Hexagonal Fe3GaSi2 from first principles

This crystal was derived from Fe3GaSn2 (P6/mmm; itself a constructed crystal) by replacing Sn by Si.

The DFT code relaxed the cell in r2SCAN, with the DFT code's soft PAW datasets, plane waves to 500 eV, Gaussian smearing of 0.1 eV. A copy was also relaxed with the hybrid HSE06 and PBEsol.

Computing times, on virtual CPUs of a shared AMD EPYC server
Method | k-points | One run
r2SCAN | 7×7×4 | 61 s on 1 CPU
PBEsol | 7×7×4 | 41 s on 1 CPU
HSE06 | 7×7×4 | 31 s on 12 CPUs
HSE12 | 7×7×4 | 33 s on 12 CPUs
PBEsol+DMFT (w2dynamics) | 12×10×10 | not given
One run is the wall time to compute the 12-atom cell from scratch, at fixed geometry with those k-points, plus any analysis of its bands, orbitals and charges, which differs between methods. DMFT's k-points and times are for primitive cells, which can have fewer atoms, and one run covers its bands and all the iterations of its loop.

r2SCAN tends to overstate a metal's moments. HSE06 tends to make a metal's bands too wide and its moments too large, so a GGA is often nearer to measurement. The density of states is a broadened average over interpolated bands, and can be 20% or more from the value at the Fermi level itself. Bulk Fe3GaSi2 was computed with one antiparallel order, which can lower its symmetry. At its relaxed geometry under PBEsol, the parallel order ends within 15 meV per magnetic atom, so the true order is left open. That test may not hold for r2SCAN, which finds much larger moments.

The crystal is hexagonal (P6/mmm). Its 12-atom cell in extended XYZ format, in Å:
12
Lattice="4.9152 0 0 -2.4576 4.2566 0 0 0 7.7363" pbc="T T T"
Fe 2.458 0 0
Fe 1.229 2.128 0
Fe -1.229 2.128 0
Fe 2.458 0 3.868
Fe 1.229 2.128 3.868
Fe -1.229 2.128 3.868
Ga 0 0 0
Ga 0 0 3.868
Si 0 2.838 1.934
Si 2.458 1.419 1.934
Si 0 2.838 5.802
Si 2.458 1.419 5.802

Property | r2SCAN | HSE06 | PBEsol
Formation energy (eV/atom) | −0.210 | −0.107 | −0.401
Volume per atom (Å³) | 13.49 | 14.10 | 13.06
Bulk modulus (GPa) | n/a | n/a | 178
Density of states within 0.4 eV of E_F (states/eV per atom) | 0.35 | 0.27 | 0.52
Shear modulus (GPa) | n/a | n/a | 104

It has no band gap in r2SCAN, and the states at the Fermi level are mainly Fe d. It has none in HSE06 or HSE12 either. Dynamical mean-field theory (PBEsol+DMFT in w2dynamics; U = 6.6 eV and J = 0.82 eV on Fe d) describes the paramagnet at 600 K. Such results depend on U and J. The paramagnet is a metal whose quasiparticles are damped, so its mass enhancement is rough. It has a mass enhancement of 2.7 and unscreened d moments of up to 1.1 μB.

At 0 K, r2SCAN finds no imaginary vibration at the zone centre, though the machine-learned potential MACE-MPA-0 finds it unstable, with imaginary vibration in a supercell of 48 atoms (down to 32i cm⁻¹).